Relaxed structures from a DFT study of the etch step *NbO + *F → NbOF(g) (the Nb is an adatom, and takes F from the terrace) on Nb(110) with 0.8 F per nm² on its terrace

They can include metastable forms and reference structures, such as a clean host or a free molecule. Learned potentials proposed many of the starting structures, and made any amorphous part.

A slab (1 F, 65 Nb and 1 O atoms), relaxed in r2SCAN+rVV10 with the first 32 atoms held:
67
Lattice="11.4108 0 0 -3.8036 10.7582 0 0 0 22.5" pbc="T T F"
Nb 0.951 1.345 6
Nb 3.804 1.345 6
Nb 6.656 1.345 6
Nb 9.509 1.345 6
Nb 0 4.034 6
Nb 2.853 4.034 6
Nb 5.705 4.034 6
Nb 8.558 4.034 6
Nb -0.951 6.724 6
Nb 1.902 6.724 6
Nb 4.755 6.724 6
Nb 7.607 6.724 6
Nb -1.902 9.413 6
Nb 0.951 9.413 6
Nb 3.804 9.413 6
Nb 6.656 9.413 6
Nb 0 0 8.329
Nb 2.853 0 8.329
Nb 5.705 0 8.329
Nb 8.558 0 8.329
Nb -0.951 2.69 8.329
Nb 1.902 2.69 8.329
Nb 4.755 2.69 8.329
Nb 7.607 2.69 8.329
Nb -1.902 5.379 8.329
Nb 0.951 5.379 8.329
Nb 3.804 5.379 8.329
Nb 6.656 5.379 8.329
Nb -2.853 8.069 8.329
Nb 0 8.069 8.329
Nb 2.853 8.069 8.329
Nb 5.705 8.069 8.329
Nb 0.945 1.345 10.627
Nb 6.664 1.345 10.638
Nb 3.796 1.353 10.634
Nb 4.753 6.717 10.583
Nb -1.922 9.41 10.639
Nb 9.523 1.347 10.67
Nb 0.02 4.036 10.693
Nb 2.864 4.011 10.66
Nb 5.75 4.005 10.654
Nb 8.587 4.034 10.706
Nb -0.941 6.715 10.667
Nb 1.884 6.729 10.67
Nb 7.629 6.697 10.684
Nb 0.91 9.442 10.678
Nb 6.648 9.417 10.676
Nb 3.768 9.455 10.655
Nb 3.878 5.317 12.814
Nb 5.653 8.099 12.831
Nb 0.015 0.02 12.935
Nb 2.786 0.047 12.903
Nb 8.511 0.032 12.941
Nb 5.626 0.115 12.917
Nb -0.818 2.649 12.884
Nb 4.814 2.636 12.908
Nb 1.917 2.668 12.921
Nb -2.819 8.034 12.914
Nb -0.182 8.121 12.899
Nb 2.697 8.126 12.918
Nb 7.671 2.629 12.975
Nb -1.848 5.365 13.001
Nb 6.643 5.377 13.006
Nb 1.091 5.451 13.064
O 2.622 6.47 14.24
F 8.14 4.324 14.341
Nb 4.593 6.924 14.739

A slab (1 F, 65 Nb and 1 O atoms), relaxed in r2SCAN+rVV10 with the first 32 atoms held:
67
Lattice="11.4108 0 0 -3.8036 10.7582 0 0 0 22.5" pbc="T T F"
Nb 0.951 1.345 6
Nb 3.804 1.345 6
Nb 6.656 1.345 6
Nb 9.509 1.345 6
Nb 0 4.034 6
Nb 2.853 4.034 6
Nb 5.705 4.034 6
Nb 8.558 4.034 6
Nb -0.951 6.724 6
Nb 1.902 6.724 6
Nb 4.755 6.724 6
Nb 7.607 6.724 6
Nb -1.902 9.413 6
Nb 0.951 9.413 6
Nb 3.804 9.413 6
Nb 6.656 9.413 6
Nb 0 0 8.329
Nb 2.853 0 8.329
Nb 5.705 0 8.329
Nb 8.558 0 8.329
Nb -0.951 2.69 8.329
Nb 1.902 2.69 8.329
Nb 4.755 2.69 8.329
Nb 7.607 2.69 8.329
Nb -1.902 5.379 8.329
Nb 0.951 5.379 8.329
Nb 3.804 5.379 8.329
Nb 6.656 5.379 8.329
Nb -2.853 8.069 8.329
Nb 0 8.069 8.329
Nb 2.853 8.069 8.329
Nb 5.705 8.069 8.329
Nb 6.676 1.306 10.649
Nb 9.519 1.331 10.626
Nb 8.579 4.015 10.643
Nb 1.884 6.726 10.596
Nb 7.616 6.727 10.647
Nb -0.993 6.759 10.649
Nb 3.782 1.349 10.69
Nb 0.931 1.38 10.677
Nb -0.026 4.042 10.664
Nb 2.86 4.022 10.67
Nb 5.754 3.994 10.667
Nb 4.809 6.703 10.655
Nb -1.934 9.45 10.677
Nb 0.913 9.431 10.701
Nb 3.808 9.403 10.684
Nb 6.647 9.426 10.661
Nb 0.85 5.454 12.833
Nb 2.916 8.011 12.829
Nb 11.376 0.081 12.919
Nb 4.88 2.556 12.868
Nb 7.684 2.603 12.902
Nb 10.422 2.696 12.926
Nb 3.911 5.252 12.902
Nb 6.793 5.312 12.917
Nb 9.455 5.428 12.926
Nb 5.77 8.001 12.936
Nb 8.459 8.14 12.907
Nb 4.782 10.748 12.941
Nb 5.665 0.001 13.009
Nb 2.722 0.103 12.952
Nb 1.888 2.859 13.047
Nb -0.053 8.091 12.996
O 2.388 4.652 14.231
F 0.341 9.9 14.343
Nb 2.163 6.621 14.762

A slab (1 F, 65 Nb and 1 O atoms), relaxed in r2SCAN+rVV10 with the first 32 atoms held:
67
Lattice="11.4108 0 0 -3.8036 10.7582 0 0 0 22.5" pbc="T T F"
Nb 0.951 1.345 6
Nb 3.804 1.345 6
Nb 6.656 1.345 6
Nb 9.509 1.345 6
Nb 0 4.034 6
Nb 2.853 4.034 6
Nb 5.705 4.034 6
Nb 8.558 4.034 6
Nb -0.951 6.724 6
Nb 1.902 6.724 6
Nb 4.755 6.724 6
Nb 7.607 6.724 6
Nb -1.902 9.413 6
Nb 0.951 9.413 6
Nb 3.804 9.413 6
Nb 6.656 9.413 6
Nb 0 0 8.329
Nb 2.853 0 8.329
Nb 5.705 0 8.329
Nb 8.558 0 8.329
Nb -0.951 2.69 8.329
Nb 1.902 2.69 8.329
Nb 4.755 2.69 8.329
Nb 7.607 2.69 8.329
Nb -1.902 5.379 8.329
Nb 0.951 5.379 8.329
Nb 3.804 5.379 8.329
Nb 6.656 5.379 8.329
Nb -2.853 8.069 8.329
Nb 0 8.069 8.329
Nb 2.853 8.069 8.329
Nb 5.705 8.069 8.329
Nb 9.537 1.322 10.628
Nb 1.884 6.734 10.584
Nb 7.601 6.729 10.643
Nb -1.015 6.754 10.633
Nb 6.657 9.418 10.641
Nb 3.795 1.348 10.669
Nb 6.672 1.318 10.668
Nb 0.959 1.368 10.669
Nb -0.025 4.034 10.656
Nb 2.864 4.034 10.692
Nb 5.742 4.012 10.705
Nb 8.565 4.02 10.666
Nb 4.785 6.714 10.668
Nb -1.913 9.436 10.667
Nb 0.916 9.436 10.664
Nb 3.804 9.399 10.683
Nb 0.809 5.441 12.799
Nb 0.02 0.037 12.891
Nb 5.681 0.012 12.945
Nb 2.829 0.067 12.928
Nb 4.864 2.563 12.94
Nb 7.754 2.575 12.898
Nb -0.932 2.656 12.911
Nb 9.405 5.416 12.945
Nb 5.725 8.03 12.906
Nb -0.112 8.117 12.935
Nb 2.823 8.053 12.873
Nb 8.461 8.111 12.919
Nb 4.815 10.739 12.932
Nb 6.742 5.344 12.974
Nb 3.826 5.351 12.967
Nb 1.916 2.864 13.058
O 2.313 4.651 14.243
F 5.268 4.274 14.307
Nb 1.884 6.633 14.755

A slab (1 F, 65 Nb and 1 O atoms, net moment 0.8 μB), relaxed in r2SCAN+rVV10 with the first 32 atoms held:
67
Lattice="11.4108 0 0 -3.8036 10.7582 0 0 0 22.5" pbc="T T F"
Nb 0.951 1.345 6
Nb 3.804 1.345 6
Nb 6.656 1.345 6
Nb 9.509 1.345 6
Nb 0 4.034 6
Nb 2.853 4.034 6
Nb 5.705 4.034 6
Nb 8.558 4.034 6
Nb -0.951 6.724 6
Nb 1.902 6.724 6
Nb 4.755 6.724 6
Nb 7.607 6.724 6
Nb -1.902 9.413 6
Nb 0.951 9.413 6
Nb 3.804 9.413 6
Nb 6.656 9.413 6
Nb 0 0 8.329
Nb 2.853 0 8.329
Nb 5.705 0 8.329
Nb 8.558 0 8.329
Nb -0.951 2.69 8.329
Nb 1.902 2.69 8.329
Nb 4.755 2.69 8.329
Nb 7.607 2.69 8.329
Nb -1.902 5.379 8.329
Nb 0.951 5.379 8.329
Nb 3.804 5.379 8.329
Nb 6.656 5.379 8.329
Nb -2.853 8.069 8.329
Nb 0 8.069 8.329
Nb 2.853 8.069 8.329
Nb 5.705 8.069 8.329
Nb 9.539 1.322 10.629
Nb 1.88 6.733 10.591
Nb 7.6 6.726 10.644
Nb -1.016 6.75 10.634
Nb 6.66 9.415 10.641
Nb 3.795 1.345 10.669
Nb 6.671 1.319 10.668
Nb 0.962 1.364 10.667
Nb -0.03 4.031 10.651
Nb 2.862 4.033 10.691
Nb 5.736 4.013 10.705
Nb 8.563 4.02 10.666
Nb 4.781 6.716 10.666
Nb -1.909 9.43 10.668
Nb 0.918 9.431 10.668
Nb 3.809 9.404 10.673
Nb 0.804 5.432 12.794
Nb 0.023 0.03 12.886
Nb 5.68 0.01 12.94
Nb 2.831 0.054 12.932
Nb 4.859 2.561 12.936
Nb 7.75 2.572 12.894
Nb -0.93 2.653 12.909
Nb 9.405 5.412 12.943
Nb 5.72 8.024 12.903
Nb 2.822 8.056 12.863
Nb 8.466 8.104 12.919
Nb 4.815 10.731 12.923
Nb 6.732 5.342 12.973
Nb 3.806 5.357 12.974
Nb -0.102 8.098 12.959
Nb 1.908 2.858 13.056
O 2.297 4.633 14.241
F 5.254 4.274 14.304
Nb 1.88 6.638 14.779

A molecule (1 F, 1 Nb and 1 O atoms, net moment 2 μB), relaxed in r2SCAN+rVV10:
3
pbc="F F F"
Nb -0.453 0.372 0.248
O -0.966 -1.012 -0.576
F 1.418 0.64 0.327

A slab (1 F, 65 Nb and 1 O atoms), relaxed in r2SCAN+rVV10 with the first 32 atoms held:
67
Lattice="11.4108 0 0 -3.8036 10.7582 0 0 0 22.5" pbc="T T F"
Nb 0.951 1.345 6
Nb 3.804 1.345 6
Nb 6.656 1.345 6
Nb 9.509 1.345 6
Nb 0 4.034 6
Nb 2.853 4.034 6
Nb 5.705 4.034 6
Nb 8.558 4.034 6
Nb -0.951 6.724 6
Nb 1.902 6.724 6
Nb 4.755 6.724 6
Nb 7.607 6.724 6
Nb -1.902 9.413 6
Nb 0.951 9.413 6
Nb 3.804 9.413 6
Nb 6.656 9.413 6
Nb 0 0 8.329
Nb 2.853 0 8.329
Nb 5.705 0 8.329
Nb 8.558 0 8.329
Nb -0.951 2.69 8.329
Nb 1.902 2.69 8.329
Nb 4.755 2.69 8.329
Nb 7.607 2.69 8.329
Nb -1.902 5.379 8.329
Nb 0.951 5.379 8.329
Nb 3.804 5.379 8.329
Nb 6.656 5.379 8.329
Nb -2.853 8.069 8.329
Nb 0 8.069 8.329
Nb 2.853 8.069 8.329
Nb 5.705 8.069 8.329
Nb 0.964 1.332 10.634
Nb 0.008 4.026 10.647
Nb 2.817 4.026 10.638
Nb -0.961 6.73 10.645
Nb 4.743 6.736 10.593
Nb 9.518 1.315 10.652
Nb 3.802 1.356 10.679
Nb 6.649 1.351 10.68
Nb 5.711 4.029 10.677
Nb 8.592 4.012 10.681
Nb 7.639 6.715 10.654
Nb 1.843 6.765 10.664
Nb -1.9 9.424 10.654
Nb 0.942 9.435 10.686
Nb 3.765 9.423 10.696
Nb 6.663 9.397 10.667
Nb 3.677 5.404 12.763
Nb 2.816 0.062 12.912
Nb 5.648 0.07 12.934
Nb -0.882 2.634 12.909
Nb 7.729 2.575 12.885
Nb 1.9 2.667 12.917
Nb -1.798 5.326 12.922
Nb 6.697 5.319 12.937
Nb 0.859 5.418 12.902
Nb 5.72 8.002 12.869
Nb 8.569 8.026 12.929
Nb -0.101 8.128 12.915
Nb -3.767 10.735 12.913
Nb 4.73 10.75 12.883
Nb 4.757 2.838 13.057
Nb 2.734 8.134 13.182
O 5.206 4.646 14.242
Nb 4.597 6.552 14.803
F 3.134 7.868 15.304

A slab (1 F, 65 Nb and 1 O atoms), relaxed in r2SCAN+rVV10 with the first 32 atoms held:
67
Lattice="11.4108 0 0 -3.8036 10.7582 0 0 0 22.5" pbc="T T F"
Nb 0.951 1.345 6
Nb 3.804 1.345 6
Nb 6.656 1.345 6
Nb 9.509 1.345 6
Nb 0 4.034 6
Nb 2.853 4.034 6
Nb 5.705 4.034 6
Nb 8.558 4.034 6
Nb -0.951 6.724 6
Nb 1.902 6.724 6
Nb 4.755 6.724 6
Nb 7.607 6.724 6
Nb -1.902 9.413 6
Nb 0.951 9.413 6
Nb 3.804 9.413 6
Nb 6.656 9.413 6
Nb 0 0 8.329
Nb 2.853 0 8.329
Nb 5.705 0 8.329
Nb 8.558 0 8.329
Nb -0.951 2.69 8.329
Nb 1.902 2.69 8.329
Nb 4.755 2.69 8.329
Nb 7.607 2.69 8.329
Nb -1.902 5.379 8.329
Nb 0.951 5.379 8.329
Nb 3.804 5.379 8.329
Nb 6.656 5.379 8.329
Nb -2.853 8.069 8.329
Nb 0 8.069 8.329
Nb 2.853 8.069 8.329
Nb 5.705 8.069 8.329
Nb 0.965 1.321 10.645
Nb 2.827 3.994 10.615
Nb 5.683 4.008 10.629
Nb 4.759 6.749 10.634
Nb 7.639 6.768 10.632
Nb -1.894 9.427 10.649
Nb 9.511 1.317 10.66
Nb 3.805 1.355 10.682
Nb 6.652 1.363 10.695
Nb 0.013 4.016 10.652
Nb 8.603 4.012 10.665
Nb -0.959 6.734 10.659
Nb 1.852 6.745 10.677
Nb 0.946 9.433 10.671
Nb 3.766 9.427 10.7
Nb 6.658 9.399 10.678
Nb 3.731 5.407 12.821
Nb 6.788 5.396 12.77
Nb 2.837 0.049 12.91
Nb 5.652 0.04 12.922
Nb -0.896 2.618 12.9
Nb 7.704 2.641 12.923
Nb 1.966 2.691 12.9
Nb -1.76 5.334 12.93
Nb 0.822 5.421 12.901
Nb -0.077 8.141 12.932
Nb -3.775 10.705 12.89
Nb 4.722 10.754 12.886
Nb 5.675 7.975 13.008
Nb 2.76 8.103 13.012
Nb 8.542 8.071 12.967
Nb 4.796 2.811 13.151
O 4.219 7.05 14.26
Nb 5.26 5.376 14.831
F 5.215 3.377 15.247

A slab (1 F, 65 Nb and 1 O atoms, net moment 0.4 μB), relaxed in r2SCAN+rVV10 with the first 32 atoms held:
67
Lattice="11.4108 0 0 -3.8036 10.7582 0 0 0 22.5" pbc="T T F"
Nb 0.951 1.345 6
Nb 3.804 1.345 6
Nb 6.656 1.345 6
Nb 9.509 1.345 6
Nb 0 4.034 6
Nb 2.853 4.034 6
Nb 5.705 4.034 6
Nb 8.558 4.034 6
Nb -0.951 6.724 6
Nb 1.902 6.724 6
Nb 4.755 6.724 6
Nb 7.607 6.724 6
Nb -1.902 9.413 6
Nb 0.951 9.413 6
Nb 3.804 9.413 6
Nb 6.656 9.413 6
Nb 0 0 8.329
Nb 2.853 0 8.329
Nb 5.705 0 8.329
Nb 8.558 0 8.329
Nb -0.951 2.69 8.329
Nb 1.902 2.69 8.329
Nb 4.755 2.69 8.329
Nb 7.607 2.69 8.329
Nb -1.902 5.379 8.329
Nb 0.951 5.379 8.329
Nb 3.804 5.379 8.329
Nb 6.656 5.379 8.329
Nb -2.853 8.069 8.329
Nb 0 8.069 8.329
Nb 2.853 8.069 8.329
Nb 5.705 8.069 8.329
Nb 0.966 1.326 10.635
Nb 0.007 4.017 10.644
Nb 2.808 4.036 10.639
Nb 4.748 6.723 10.626
Nb 1.848 6.751 10.643
Nb -1.897 9.422 10.649
Nb 9.521 1.317 10.657
Nb 3.803 1.369 10.685
Nb 6.645 1.35 10.687
Nb 5.696 4.027 10.694
Nb 8.594 4.01 10.677
Nb -0.957 6.73 10.652
Nb 7.65 6.71 10.662
Nb 0.941 9.432 10.671
Nb 3.773 9.422 10.682
Nb 6.668 9.406 10.657
Nb 3.607 5.394 12.817
Nb 5.74 8.084 12.85
Nb 2.852 0.04 12.897
Nb 5.648 0.029 12.914
Nb 8.534 0.002 12.93
Nb -0.867 2.62 12.907
Nb 7.718 2.58 12.874
Nb 1.889 2.679 12.917
Nb -1.797 5.322 12.922
Nb 6.701 5.311 12.921
Nb 0.835 5.409 12.934
Nb -2.818 8.024 12.929
Nb -0.083 8.125 12.926
Nb -3.762 10.742 12.923
Nb 2.817 8.029 12.965
Nb 4.744 2.859 13.066
O 5.157 4.774 14.245
Nb 4.904 6.663 14.921
F 4.786 7.602 16.553
